Relaxed structures from a DFT study of an O vacancy in amorphous In-Zn oxide (In:Zn = 1:1)

They can include metastable forms and reference structures, such as a clean host or a free molecule. Learned potentials proposed many of the starting structures, and made any amorphous part.

A periodic cell (In36O89Zn36, charge +2), relaxed in r2SCAN:
161
Lattice="12.8171 0 0 0 12.8171 0 0 0 12.8171" pbc="T T T"
O 0.01 1.053 0.113
In 1.904 2.155 0.226
O 1.324 6.113 0.182
O 11.304 6.075 0.261
O 12.718 8.939 0.325
O 4.546 10.579 0.46
O 3.981 2.595 0.582
In 8.057 2.208 0.71
O 9.855 3.327 0.719
O 7.184 9.15 0.794
Zn 11.323 10.084 0.888
In 6.403 11.632 0.872
In 5.454 4.566 1.063
Zn 12.78 7.115 1.087
O 1.282 11.255 1.135
Zn 2.481 4.937 1.347
O 2.995 8.157 1.341
Zn 1.556 9.37 1.291
Zn 9.547 12.3 1.262
O 6.335 6.462 1.421
In 5.066 8.616 1.376
In 3.236 12.017 1.38
O 1.089 3.623 1.616
In 9.995 5.085 1.683
O 11.309 11.845 1.85
In 0.22 0.188 2.159
O 6.401 2.961 2.169
O 8.081 11.403 2.158
O 5.11 12.709 2.222
O 2.251 0.922 2.27
O 9.166 6.977 2.378
In 4.55 1.986 2.479
O 3.967 4.654 2.614
In 8.226 9.206 2.59
O 10.41 9.385 2.579
O 8.656 1.441 2.807
O 0.178 7.815 2.881
Zn 7.43 6.19 3.067
O 5.728 9.531 3.134
O 8.493 4.537 3.332
O 11.399 5.09 3.313
In 11 7.508 3.416
O 12.198 1.66 3.488
In 0.248 3.707 3.507
Zn 7.541 2.852 3.746
O 3.21 11.442 3.724
Zn 8.017 12.643 3.737
In 11.108 10.981 3.783
Zn 5.135 11.356 3.795
Zn 10.29 1.571 3.913
O 0.206 11.802 4.045
Zn 1.591 7.42 4.079
Zn 2.808 0.527 4.303
O 3.959 2.041 4.386
O 1.721 5.437 4.486
In 3.985 5.506 4.456
O 6.089 6.49 4.482
Zn 5.368 8.344 4.608
O 8.15 8.962 4.63
Zn 1.713 10.731 4.613
O 9.852 12.478 4.577
O 3.479 7.587 4.772
In 9.863 4.944 4.915
O 6.614 12.007 4.897
Zn 0.031 0.67 5.194
O 10.418 6.916 5.283
O 10.156 2.907 5.412
O 1.191 9.072 5.431
O 6.927 2.11 5.491
O 0.376 3.207 5.556
O 11.006 9.991 5.594
Zn 7.185 10.316 5.679
O 1.79 0.402 5.896
Zn 5.028 2.577 5.861
O 4.818 4.547 6.167
In 9.424 8.504 6.293
O 5.528 9.387 6.257
O 8.312 4.817 6.356
In 1.211 4.919 6.479
In 6.649 5.941 6.451
Zn 6.87 0.264 6.574
In 2.833 8.395 6.667
In 10.145 11.975 6.656
O 11.734 0.553 6.814
In 8.428 2.805 6.834
In 12.509 9.471 6.924
In 11.69 2.742 7.002
O 8.667 10.475 7
O 8.734 0.666 7.284
O 4.365 1.508 7.355
O 2.381 6.474 7.42
O 7.885 7.538 7.482
O 3.108 10.265 7.457
In 2.285 1.504 7.56
O 12.313 4.87 7.713
O 10.992 8.222 7.76
Zn 6.109 8.529 7.814
O 5.326 6.644 7.91
Zn 4.708 11.082 7.863
O 2.313 3.731 7.954
O 6.315 11.916 8.04
In 3.954 5.059 8.14
O 11.576 11.026 8.224
O 10.078 3.039 8.289
O 1.067 8.752 8.334
O 0.324 2.039 8.479
O 7.242 2.617 8.687
Zn 7.893 10.973 8.743
In 11.763 6.624 8.846
Zn 5.348 2.056 8.859
O 1.937 12.721 9.022
In 12.562 12.812 8.98
In 9.112 1.434 9.327
Zn 10.751 9.599 9.32
In 2.041 10.427 9.325
Zn 1.867 7.178 9.395
In 0.753 3.775 9.566
In 8.28 7.386 9.577
O 4.946 3.868 9.677
O 6.142 8.687 9.707
O 8.854 9.516 9.735
O 9.979 6.047 9.825
Zn 10.21 4.144 9.943
Zn 5.274 6.913 10.034
O 3.954 11.044 9.965
O 8.447 12.41 10.036
O 0.516 5.881 10.072
O 3.468 6.199 10.104
O 11.051 0.711 10.284
In 7.077 3.93 10.39
Zn 3.38 0.061 10.472
O 5.113 0.987 10.484
O 11.572 8.237 10.471
O 6.936 6.007 10.566
O 0.422 11.071 10.633
Zn 6.72 12.76 10.817
O 8.962 2.942 10.85
O 2.165 8.643 10.867
O 11.877 3.714 11.016
Zn 3.608 4.312 11.057
O 1.965 3.32 11.236
Zn 0.267 9.133 11.248
In 5.003 9.821 11.191
Zn 9.991 12.242 11.283
Zn 10.516 7.057 11.633
O 6.712 10.967 11.618
O 8.67 7.623 11.765
In 8.341 9.671 11.824
Zn 0.004 5.151 11.97
O 5.059 7.924 12.105
Zn 0.883 12.155 12.136
Zn 5.269 1.898 12.191
In 11.067 2.137 12.163
In 2.999 7.162 12.186
O 2.665 0.224 12.269
O 6.572 3.484 12.369
Zn 6.996 6.985 12.5
O 9.967 10.745 12.466
O 9.565 0.785 12.719
O 3.886 5.289 12.709
O 6.746 0.69 12.755

A periodic cell (In36O89Zn36, charge +2), relaxed in HSE06:
161
Lattice="12.8171 0 0 0 12.8171 0 0 0 12.8171" pbc="T T T"
O 0.011 1.067 0.126
In 1.907 2.158 0.248
O 1.335 6.119 0.184
O 11.305 6.07 0.258
O 12.717 8.942 0.331
O 4.559 10.598 0.453
O 3.981 2.587 0.604
In 8.061 2.221 0.707
O 9.843 3.342 0.706
O 7.198 9.153 0.802
Zn 11.314 10.079 0.896
In 6.405 11.643 0.859
In 5.447 4.57 1.069
Zn 12.785 7.114 1.09
O 1.3 11.267 1.12
Zn 1.586 9.388 1.216
O 3.018 8.178 1.308
Zn 9.563 12.299 1.253
Zn 2.485 4.945 1.361
O 6.353 6.442 1.406
In 5.074 8.643 1.358
In 3.238 12.034 1.366
O 1.107 3.617 1.65
In 10.01 5.078 1.694
O 11.317 11.839 1.861
O 8.073 11.416 2.138
In 0.221 0.18 2.16
O 6.409 2.97 2.16
O 5.108 12.702 2.205
O 2.236 0.907 2.263
O 9.184 6.963 2.365
In 4.596 1.964 2.467
O 3.981 4.722 2.622
In 8.219 9.237 2.594
O 10.394 9.398 2.591
O 8.661 1.452 2.808
O 0.126 7.756 2.907
Zn 7.427 6.193 3.061
O 5.719 9.516 3.131
O 8.492 4.547 3.342
O 11.383 5.035 3.326
In 10.96 7.519 3.42
O 12.199 1.645 3.489
In 0.227 3.683 3.513
Zn 7.548 2.858 3.747
O 3.216 11.448 3.73
Zn 8.032 12.644 3.726
In 11.111 10.979 3.791
Zn 5.142 11.351 3.782
Zn 10.291 1.571 3.927
O 0.202 11.796 4.043
Zn 1.541 7.406 4.118
Zn 2.813 0.539 4.288
O 3.991 2.03 4.352
O 1.731 5.446 4.532
In 3.973 5.538 4.467
O 6.091 6.51 4.5
Zn 5.342 8.36 4.631
O 8.175 8.982 4.619
Zn 1.716 10.735 4.61
O 9.862 12.471 4.581
O 3.461 7.604 4.805
In 9.854 4.936 4.917
O 6.627 12.007 4.883
Zn 0.032 0.657 5.2
O 10.38 6.909 5.268
O 10.149 2.909 5.425
O 1.165 9.08 5.435
O 6.928 2.12 5.502
O 0.357 3.22 5.556
O 11.01 9.992 5.596
Zn 7.21 10.326 5.681
O 1.799 0.44 5.885
Zn 5.016 2.585 5.853
O 4.796 4.559 6.157
In 9.425 8.504 6.291
O 5.56 9.414 6.275
O 8.302 4.803 6.353
In 6.648 5.919 6.44
In 1.204 4.907 6.499
Zn 6.883 0.265 6.565
In 2.764 8.379 6.685
In 10.149 11.981 6.657
O 11.732 0.555 6.82
In 8.427 2.803 6.842
In 12.493 9.475 6.933
In 11.687 2.745 7.003
O 8.691 10.478 7.004
O 8.745 0.668 7.287
O 4.34 1.552 7.364
O 2.374 6.466 7.44
O 7.905 7.525 7.485
O 3.114 10.224 7.471
In 2.277 1.503 7.566
O 12.296 4.882 7.694
O 10.998 8.207 7.747
Zn 6.127 8.481 7.799
Zn 4.735 11.023 7.805
O 5.352 6.604 7.91
O 2.302 3.737 7.97
O 6.312 11.908 8.02
In 3.95 5.054 8.138
O 11.58 11.028 8.222
O 10.08 3.033 8.285
O 1.061 8.76 8.325
O 0.323 2.046 8.476
O 7.242 2.62 8.689
Zn 7.901 10.991 8.739
In 11.748 6.609 8.839
Zn 5.345 2.059 8.869
In 12.557 0 8.969
O 1.918 12.719 9.013
In 9.113 1.445 9.326
Zn 10.743 9.58 9.307
In 2.045 10.417 9.328
Zn 1.856 7.16 9.412
In 0.754 3.755 9.584
In 8.282 7.386 9.576
O 4.945 3.877 9.676
O 6.128 8.681 9.695
O 8.848 9.517 9.739
O 9.974 6.045 9.818
Zn 10.213 4.136 9.945
Zn 5.286 6.9 10.026
O 3.938 11.024 9.985
O 8.442 12.434 10.034
O 0.496 5.856 10.058
O 3.476 6.196 10.104
O 11.056 0.711 10.276
In 7.068 3.929 10.39
Zn 3.383 0.045 10.471
O 5.111 0.986 10.492
O 11.571 8.222 10.459
O 6.953 6 10.557
O 0.447 11.061 10.637
O 8.944 2.95 10.835
Zn 6.722 12.768 10.831
O 2.151 8.611 10.868
O 11.876 3.7 11.025
Zn 3.598 4.321 11.055
Zn 0.258 9.127 11.244
In 5.024 9.82 11.178
O 1.958 3.318 11.254
Zn 9.976 12.262 11.283
Zn 10.507 7.046 11.627
O 6.722 10.963 11.62
O 8.666 7.636 11.753
In 8.348 9.672 11.826
Zn 0.005 5.162 11.967
O 5.066 7.94 12.106
Zn 0.893 12.171 12.13
Zn 5.274 1.907 12.195
In 11.075 2.14 12.175
In 3.014 7.156 12.187
O 2.669 0.243 12.27
O 6.566 3.489 12.367
Zn 6.999 6.981 12.492
O 9.963 10.752 12.463
O 9.575 0.802 12.724
O 3.891 5.287 12.709
O 6.756 0.698 12.766

A periodic cell (In36O89Zn36, charge +2), relaxed in r2SCAN:
161
Lattice="12.8171 0 0 0 12.8171 0 0 0 12.8171" pbc="T T T"
O 0.001 1.055 0.128
In 1.897 2.152 0.22
O 1.326 6.119 0.229
O 11.325 6.072 0.272
O 12.715 8.932 0.339
O 4.547 10.59 0.466
O 3.978 2.575 0.566
In 8.076 2.219 0.727
O 9.872 3.335 0.749
O 7.197 9.079 0.775
Zn 11.315 10.079 0.888
In 6.396 11.658 0.886
In 5.48 4.558 1.056
O 1.277 11.263 1.136
Zn 12.766 7.112 1.15
Zn 2.494 4.913 1.349
O 2.992 8.166 1.339
Zn 1.559 9.378 1.272
Zn 9.553 12.294 1.263
O 6.359 6.436 1.442
In 5.052 8.623 1.367
In 3.231 12.031 1.38
O 1.106 3.6 1.629
In 10.064 5.098 1.729
O 11.311 11.845 1.879
O 8.075 11.383 2.147
In 0.223 0.176 2.177
O 6.418 2.928 2.162
O 5.099 12.727 2.227
O 2.248 0.919 2.291
In 4.522 2.027 2.489
O 9.22 6.965 2.47
O 10.358 9.406 2.534
O 3.991 4.548 2.613
In 8.207 9.183 2.597
O 8.68 1.383 2.839
O 0.169 7.806 2.934
Zn 7.49 6.137 3.065
O 5.761 9.541 3.098
O 8.517 4.467 3.314
O 11.437 5.001 3.351
O 12.218 1.627 3.53
In 0.279 3.68 3.53
In 11.011 7.66 3.597
O 3.214 11.426 3.718
Zn 7.542 2.802 3.751
In 11.118 10.94 3.799
Zn 5.137 11.348 3.781
Zn 8.036 12.582 3.753
Zn 10.308 1.542 3.93
Zn 1.639 7.408 4.073
O 0.208 11.764 4.09
Zn 2.819 0.503 4.314
O 3.97 2.017 4.409
In 4.022 5.453 4.436
O 1.769 5.419 4.488
O 6.143 6.39 4.474
Zn 5.544 8.258 4.511
O 3.577 7.541 4.626
Zn 1.725 10.682 4.598
O 9.875 12.406 4.633
O 8.056 8.907 4.657
In 9.874 4.869 4.895
O 6.618 11.954 4.898
Zn 0.048 0.648 5.221
O 10.373 6.799 5.339
O 11.163 9.47 5.272
O 10.157 2.846 5.444
O 6.921 2.08 5.508
O 1.351 9.02 5.467
O 0.397 3.229 5.588
Zn 7.139 10.289 5.761
O 1.809 0.412 5.914
Zn 5.023 2.569 5.887
O 4.824 4.532 6.187
O 5.434 9.218 6.22
In 9.413 8.435 6.285
O 8.312 4.783 6.356
In 1.241 4.959 6.487
In 6.66 5.912 6.47
In 3.154 8.391 6.538
Zn 6.818 0.267 6.552
In 10.118 12.07 6.723
O 11.741 0.588 6.839
In 8.425 2.793 6.855
In 12.548 9.352 6.854
O 8.762 10.452 6.949
In 11.716 2.773 7.025
O 8.681 0.67 7.324
O 4.389 1.478 7.388
O 2.442 6.549 7.382
O 7.876 7.534 7.504
In 2.297 1.52 7.573
O 3.124 10.17 7.555
O 12.366 4.888 7.762
O 10.969 8.206 7.761
Zn 6.117 8.523 7.834
O 5.341 6.642 7.919
O 6.353 11.754 7.907
O 2.334 3.756 7.959
Zn 4.661 11.094 8.026
O 11.59 11 8.08
In 3.962 5.083 8.157
O 10.09 3.037 8.301
O 0.352 2.047 8.499
O 0.895 8.743 8.474
O 7.249 2.628 8.719
Zn 7.933 10.947 8.723
Zn 5.348 2.087 8.891
In 11.811 6.671 8.887
O 1.944 12.704 9.011
In 12.575 12.8 8.958
Zn 1.902 7.222 9.346
Zn 10.78 9.602 9.262
In 2 10.39 9.348
In 9.113 1.451 9.363
In 0.765 3.804 9.57
In 8.323 7.379 9.585
O 4.956 3.886 9.697
O 6.127 8.72 9.715
O 8.876 9.522 9.724
O 10.014 6.051 9.835
Zn 10.239 4.153 9.944
O 3.934 11.058 9.993
O 8.447 12.402 10.026
O 0.561 5.912 10.105
O 3.474 6.225 10.109
Zn 5.29 6.931 10.069
O 11.054 0.697 10.255
In 7.098 3.957 10.405
Zn 3.358 0.078 10.477
O 5.122 0.965 10.485
O 11.538 8.264 10.495
O 6.956 6.027 10.57
O 0.372 11.091 10.625
Zn 6.746 12.763 10.849
O 8.985 2.962 10.872
O 2.172 8.675 10.898
O 11.896 3.723 11.028
Zn 3.616 4.325 11.07
O 1.978 3.325 11.237
In 4.996 9.829 11.21
Zn 0.254 9.123 11.251
Zn 10.01 12.247 11.278
O 6.716 10.967 11.644
Zn 10.531 7.059 11.658
O 8.692 7.635 11.76
In 8.355 9.681 11.818
Zn 0.023 5.169 11.983
O 5.05 7.923 12.109
Zn 0.853 12.16 12.136
Zn 5.282 1.894 12.19
In 11.069 2.16 12.185
In 2.981 7.16 12.189
O 2.642 0.221 12.269
O 6.582 3.479 12.368
O 9.967 10.766 12.473
Zn 7.032 7.038 12.554
O 9.575 0.79 12.718
O 3.892 5.295 12.726
O 6.766 0.7 12.76

A periodic cell (In36O89Zn36, charge +2), relaxed in HSE06:
161
Lattice="12.8171 0 0 0 12.8171 0 0 0 12.8171" pbc="T T T"
O 0.013 1.059 0.133
In 1.909 2.146 0.243
O 1.335 6.125 0.226
O 11.315 6.065 0.257
O 12.716 8.934 0.337
O 4.571 10.606 0.462
O 3.98 2.569 0.596
In 8.078 2.238 0.713
O 9.855 3.362 0.736
O 7.206 9.097 0.779
Zn 11.313 10.08 0.887
In 6.403 11.676 0.861
In 5.476 4.576 1.08
Zn 12.755 7.106 1.14
O 1.3 11.263 1.119
Zn 1.579 9.381 1.22
Zn 9.567 12.29 1.249
O 3.019 8.186 1.324
Zn 2.501 4.925 1.373
O 6.381 6.434 1.435
In 5.071 8.652 1.364
In 3.241 12.034 1.37
O 1.133 3.59 1.658
In 10.059 5.107 1.738
O 11.32 11.844 1.878
O 8.065 11.406 2.126
In 0.229 0.159 2.171
O 6.423 2.944 2.159
O 5.107 12.716 2.211
O 2.237 0.893 2.278
In 4.58 1.99 2.476
O 9.235 6.967 2.467
O 10.347 9.434 2.524
O 4.006 4.662 2.637
In 8.203 9.212 2.586
O 8.686 1.418 2.836
O 0.102 7.74 2.945
Zn 7.467 6.186 3.093
O 5.747 9.508 3.129
O 8.492 4.512 3.332
O 11.406 4.907 3.35
O 12.215 1.607 3.514
In 0.253 3.639 3.524
In 10.957 7.707 3.606
O 3.234 11.432 3.723
Zn 8.046 12.615 3.728
Zn 7.55 2.831 3.753
In 11.111 10.951 3.797
Zn 5.162 11.342 3.778
Zn 10.31 1.556 3.938
Zn 1.557 7.387 4.114
O 0.198 11.762 4.081
Zn 2.833 0.514 4.298
O 3.998 2.013 4.369
O 1.761 5.429 4.54
In 3.998 5.522 4.469
O 6.107 6.487 4.512
Zn 5.384 8.344 4.635
O 8.175 8.943 4.621
Zn 1.736 10.711 4.597
O 9.883 12.413 4.631
O 3.497 7.584 4.798
In 9.867 4.868 4.893
O 6.648 11.983 4.887
Zn 0.056 0.646 5.216
O 10.371 6.792 5.33
O 11.127 9.485 5.266
O 1.231 9.055 5.427
O 6.927 2.103 5.517
O 10.15 2.855 5.458
O 0.382 3.192 5.576
Zn 7.255 10.313 5.695
O 1.82 0.42 5.898
Zn 5.017 2.583 5.866
O 4.802 4.548 6.176
O 8.296 4.78 6.341
In 9.417 8.417 6.294
O 5.603 9.394 6.278
In 1.232 4.885 6.501
In 6.649 5.899 6.456
Zn 6.84 0.273 6.556
In 2.802 8.347 6.681
In 10.122 12.089 6.716
O 11.748 0.575 6.838
In 8.421 2.805 6.866
In 12.49 9.394 6.851
In 11.703 2.756 7.029
O 8.806 10.465 6.967
O 8.706 0.687 7.326
O 4.371 1.527 7.379
O 2.388 6.448 7.451
O 7.904 7.506 7.509
O 3.15 10.174 7.495
In 2.298 1.494 7.572
O 12.339 4.857 7.73
O 10.997 8.183 7.749
Zn 6.126 8.466 7.818
Zn 4.757 10.993 7.839
O 5.362 6.594 7.933
O 2.327 3.719 7.981
O 6.354 11.855 7.989
O 11.601 10.992 8.086
In 3.96 5.052 8.162
O 10.087 3.036 8.306
O 1.045 8.738 8.308
O 0.348 2.032 8.492
O 7.248 2.634 8.72
Zn 7.943 10.975 8.715
In 11.766 6.601 8.85
Zn 5.349 2.072 8.891
O 1.936 12.692 9.002
In 12.58 12.792 8.956
Zn 10.764 9.572 9.256
In 2.043 10.389 9.316
In 9.118 1.462 9.363
Zn 1.862 7.161 9.413
In 0.764 3.754 9.589
In 8.296 7.381 9.595
O 4.95 3.879 9.703
O 6.144 8.679 9.714
O 8.871 9.523 9.725
O 9.991 6.042 9.826
Zn 10.23 4.138 9.969
O 3.943 11.008 9.985
O 8.454 12.428 10.029
O 0.51 5.857 10.078
O 3.481 6.202 10.127
Zn 5.295 6.9 10.065
O 11.067 0.687 10.242
In 7.08 3.946 10.411
O 11.575 8.232 10.449
Zn 3.389 0.028 10.472
O 5.117 0.972 10.497
O 6.967 6.011 10.586
O 0.425 11.067 10.609
Zn 6.737 12.764 10.828
O 8.956 2.96 10.867
O 2.143 8.616 10.871
O 11.891 3.696 11.042
Zn 3.604 4.326 11.082
Zn 0.254 9.124 11.249
In 5.034 9.819 11.189
O 1.961 3.328 11.267
Zn 9.998 12.272 11.28
Zn 10.533 7.052 11.63
O 6.731 10.966 11.635
O 8.696 7.651 11.751
In 8.364 9.686 11.816
Zn 0.028 5.163 11.984
O 5.053 7.942 12.118
Zn 0.883 12.164 12.122
Zn 5.288 1.906 12.199
In 11.086 2.163 12.219
In 3.004 7.156 12.204
O 2.661 0.228 12.264
O 6.571 3.492 12.378
Zn 7.039 7.028 12.546
O 9.97 10.77 12.458
O 9.594 0.81 12.728
O 3.9 5.292 12.737
O 6.782 0.711 12.757

A periodic cell (In36O89Zn36, charge +2), relaxed in r2SCAN:
161
Lattice="12.8171 0 0 0 12.8171 0 0 0 12.8171" pbc="T T T"
O 6.713 0.61 0.039
O 12.742 1.094 0.085
In 1.873 2.143 0.24
O 1.279 6.106 0.191
O 11.252 6.155 0.244
O 0.146 9.044 0.383
O 4.584 10.453 0.444
O 3.964 2.499 0.598
O 9.795 3.35 0.739
In 8.034 2.146 0.811
O 7.213 9.157 0.8
Zn 11.431 10.053 0.816
In 6.417 11.506 0.94
In 5.416 4.464 1.129
Zn 12.727 7.162 1.065
In 3.204 11.9 1.154
Zn 9.693 12.204 1.2
Zn 2.456 4.961 1.368
O 6.363 6.379 1.389
O 3.118 7.876 1.39
In 5.128 8.483 1.362
O 1.103 3.605 1.65
In 9.998 5.126 1.694
Zn 1.655 9.073 1.681
O 11.512 11.823 1.804
O 2.263 0.842 2.057
O 8.193 11.376 2.115
O 6.281 2.805 2.225
In 0.29 0.26 2.283
O 4.957 12.518 2.272
O 1.952 10.791 2.377
In 4.378 1.799 2.518
O 9.209 6.994 2.477
In 8.355 9.149 2.526
O 10.505 9.399 2.454
O 3.922 4.614 2.647
O 8.685 1.461 2.86
O 0.224 7.785 2.881
Zn 7.438 6.188 3.07
O 5.692 9.51 3.096
O 8.445 4.498 3.269
O 11.391 5.063 3.303
O 12.221 1.726 3.514
In 0.254 3.773 3.534
In 11.048 7.659 3.603
Zn 8.133 12.6 3.679
Zn 7.475 2.829 3.76
In 11.245 10.95 3.756
Zn 5.176 11.28 3.818
Zn 10.324 1.597 3.937
Zn 1.608 7.424 4.136
O 0.243 11.918 4.201
Zn 1.896 10.835 4.374
O 3.979 2.005 4.467
O 1.699 5.44 4.526
In 3.989 5.508 4.456
O 6.082 6.477 4.46
Zn 5.356 8.325 4.562
O 8.286 8.909 4.559
O 9.971 12.423 4.55
O 3.497 7.556 4.819
O 6.754 11.974 4.825
In 9.809 4.902 4.855
O 3.712 11.365 5.128
O 11.19 9.45 5.19
Zn 3.385 0.441 5.287
Zn 0.137 0.822 5.251
O 10.128 2.899 5.439
O 10.449 6.775 5.357
O 1.326 9.163 5.36
O 6.903 2.102 5.521
O 0.348 3.22 5.588
Zn 7.382 10.29 5.593
Zn 5.071 2.713 5.885
O 5.765 9.336 6.148
O 1.743 0.511 6.186
O 4.782 4.611 6.206
O 8.203 4.807 6.26
In 9.47 8.416 6.293
Zn 6.887 0.265 6.498
In 1.2 4.907 6.519
In 6.659 6.091 6.472
In 2.772 8.355 6.692
In 10.135 12.112 6.65
O 11.722 0.649 6.832
In 12.55 9.494 6.776
In 8.388 2.85 6.852
O 8.851 10.472 6.931
Zn 4.738 10.995 6.855
In 11.662 2.809 7.047
O 8.714 0.709 7.273
O 4.331 1.522 7.306
O 2.308 6.459 7.485
O 7.931 7.535 7.459
O 11.079 8.255 7.733
In 2.271 1.614 7.81
O 12.311 4.865 7.773
O 6.246 11.777 7.775
O 5.3 6.686 7.949
Zn 5.68 8.682 7.928
O 3.749 9.66 7.926
O 2.298 3.768 8.044
O 11.591 11.028 8.018
In 3.959 5.076 8.181
O 1.135 8.906 8.225
O 10.027 3.087 8.3
O 0.272 2.076 8.575
Zn 7.835 10.963 8.624
O 7.234 2.583 8.716
Zn 5.355 1.987 8.841
In 11.751 6.649 8.845
In 12.559 12.793 8.85
O 1.939 12.697 9.084
Zn 10.781 9.63 9.238
In 9.109 1.434 9.318
Zn 1.87 7.165 9.394
In 2.183 10.372 9.366
In 8.207 7.445 9.528
In 0.706 3.821 9.632
O 4.944 3.81 9.672
O 6.23 8.636 9.746
O 8.881 9.577 9.688
O 9.956 6.096 9.798
Zn 10.162 4.197 9.938
O 8.389 12.409 9.981
O 0.483 5.921 10.106
O 3.47 6.138 10.127
Zn 5.282 6.867 10.083
O 11.048 0.651 10.226
O 3.828 11.046 10.344
In 7.057 3.872 10.426
Zn 3.389 0.068 10.525
O 5.124 0.973 10.512
O 11.576 8.297 10.476
O 6.955 5.945 10.559
O 0.349 11.054 10.566
O 2.141 8.551 10.828
O 8.993 2.921 10.861
Zn 6.728 12.738 10.899
O 11.825 3.763 11.046
Zn 3.614 4.238 11.066
O 1.985 3.208 11.203
In 5.073 9.76 11.196
Zn 9.95 12.227 11.226
Zn 0.302 9.144 11.265
Zn 10.477 7.092 11.571
O 6.751 10.945 11.646
O 8.63 7.63 11.724
In 8.379 9.671 11.794
Zn 0.573 12.457 11.785
Zn 12.742 5.208 11.991
O 5.081 7.831 12.069
O 2.443 0.097 12.242
Zn 5.299 1.859 12.24
In 10.956 2.192 12.154
In 2.999 7.097 12.184
O 6.588 3.429 12.42
Zn 7.001 6.857 12.444
O 10.033 10.738 12.441
O 9.541 0.753 12.719
O 3.87 5.199 12.724

A periodic cell (In36O89Zn36, charge +2), relaxed in HSE06:
161
Lattice="12.8171 0 0 0 12.8171 0 0 0 12.8171" pbc="T T T"
O 6.727 0.617 0.05
O 12.743 1.106 0.079
O 1.288 6.102 0.191
O 11.247 6.144 0.238
In 1.876 2.137 0.256
O 0.123 9.033 0.387
O 4.6 10.476 0.434
O 3.959 2.483 0.616
O 9.78 3.368 0.734
In 8.036 2.158 0.815
O 7.225 9.152 0.804
Zn 11.422 10.062 0.826
In 6.417 11.519 0.93
In 5.417 4.475 1.136
Zn 12.725 7.145 1.065
In 3.201 11.896 1.161
Zn 9.697 12.206 1.188
In 5.125 8.509 1.348
Zn 2.465 4.956 1.376
O 6.377 6.368 1.383
O 3.131 7.893 1.358
O 1.129 3.589 1.687
In 10.011 5.125 1.71
Zn 1.65 9.065 1.65
O 11.514 11.833 1.812
O 2.242 0.818 2.049
O 8.182 11.384 2.096
O 6.283 2.816 2.219
In 0.271 0.284 2.28
O 4.955 12.515 2.26
O 1.995 10.756 2.373
In 4.408 1.783 2.51
O 9.23 6.999 2.471
In 8.352 9.167 2.527
O 10.49 9.429 2.466
O 3.942 4.666 2.655
O 8.684 1.47 2.862
O 0.192 7.758 2.888
Zn 7.439 6.194 3.067
O 5.676 9.496 3.091
O 8.452 4.512 3.278
O 11.382 5.007 3.311
O 12.218 1.724 3.522
In 0.251 3.762 3.548
In 11.024 7.696 3.603
Zn 8.148 12.594 3.669
Zn 7.479 2.839 3.759
In 11.251 10.965 3.762
Zn 5.186 11.277 3.815
Zn 10.318 1.611 3.952
Zn 1.57 7.404 4.158
O 0.252 11.916 4.178
O 4.009 1.978 4.446
Zn 1.902 10.812 4.355
In 3.985 5.524 4.471
O 6.09 6.482 4.482
O 8.304 8.927 4.549
O 1.698 5.436 4.557
Zn 5.339 8.323 4.567
O 9.981 12.424 4.558
O 3.48 7.556 4.833
O 6.769 11.967 4.816
In 9.808 4.907 4.859
O 3.715 11.37 5.118
O 11.196 9.462 5.186
Zn 3.367 0.442 5.277
Zn 0.133 0.801 5.255
O 10.43 6.786 5.329
O 1.308 9.154 5.364
O 6.906 2.118 5.531
O 10.123 2.913 5.451
O 0.341 3.229 5.594
Zn 7.383 10.284 5.609
Zn 5.059 2.711 5.886
O 1.744 0.538 6.19
O 4.752 4.609 6.202
O 5.776 9.319 6.154
O 8.201 4.804 6.258
In 9.474 8.42 6.288
Zn 6.903 0.265 6.484
In 1.2 4.898 6.537
In 6.68 6.102 6.474
In 2.735 8.347 6.694
In 10.133 12.123 6.653
O 11.717 0.654 6.833
In 12.54 9.498 6.776
Zn 4.738 10.973 6.84
In 8.386 2.858 6.859
O 8.872 10.477 6.929
In 11.661 2.815 7.043
O 8.723 0.716 7.276
O 4.316 1.553 7.33
O 2.31 6.455 7.493
O 7.965 7.52 7.459
O 12.297 4.879 7.749
O 11.089 8.244 7.716
O 6.253 11.765 7.746
In 2.266 1.618 7.816
Zn 5.621 8.659 7.934
O 3.734 9.64 7.907
O 5.326 6.651 7.954
O 11.598 11.033 8.007
O 2.291 3.773 8.063
In 3.963 5.07 8.178
O 1.129 8.922 8.212
O 10.03 3.082 8.292
O 0.269 2.086 8.566
Zn 7.845 10.978 8.617
O 7.238 2.595 8.725
In 11.733 6.637 8.835
In 12.554 12.802 8.832
Zn 5.355 1.997 8.862
O 1.919 12.708 9.088
Zn 10.778 9.612 9.222
In 9.113 1.447 9.316
Zn 1.869 7.133 9.405
In 2.168 10.345 9.378
In 8.2 7.455 9.525
In 0.705 3.801 9.647
O 4.948 3.821 9.679
O 6.222 8.63 9.742
O 8.88 9.582 9.69
O 9.949 6.094 9.789
Zn 10.169 4.192 9.932
O 8.385 12.434 9.978
O 0.464 5.894 10.086
O 3.48 6.131 10.13
Zn 5.298 6.848 10.09
O 11.052 0.644 10.202
O 3.817 11.008 10.335
In 7.059 3.876 10.434
Zn 3.394 0.035 10.527
O 5.118 0.967 10.525
O 11.576 8.279 10.46
O 6.975 5.941 10.561
O 0.372 11.038 10.575
O 8.989 2.928 10.849
O 2.127 8.519 10.826
Zn 6.734 12.747 10.914
O 11.825 3.751 11.051
Zn 3.603 4.241 11.066
O 1.973 3.211 11.226
In 5.091 9.763 11.192
Zn 9.942 12.252 11.223
Zn 0.293 9.131 11.269
Zn 10.466 7.08 11.56
O 6.761 10.943 11.648
O 8.629 7.65 11.709
In 8.387 9.68 11.792
Zn 0.597 12.466 11.773
Zn 12.744 5.217 11.981
O 5.083 7.846 12.069
In 10.954 2.209 12.17
In 3.01 7.088 12.186
O 2.456 0.09 12.251
Zn 5.306 1.863 12.252
O 6.586 3.43 12.42
Zn 7.01 6.877 12.449
O 10.029 10.749 12.434
O 9.552 0.774 12.722
O 3.878 5.194 12.727
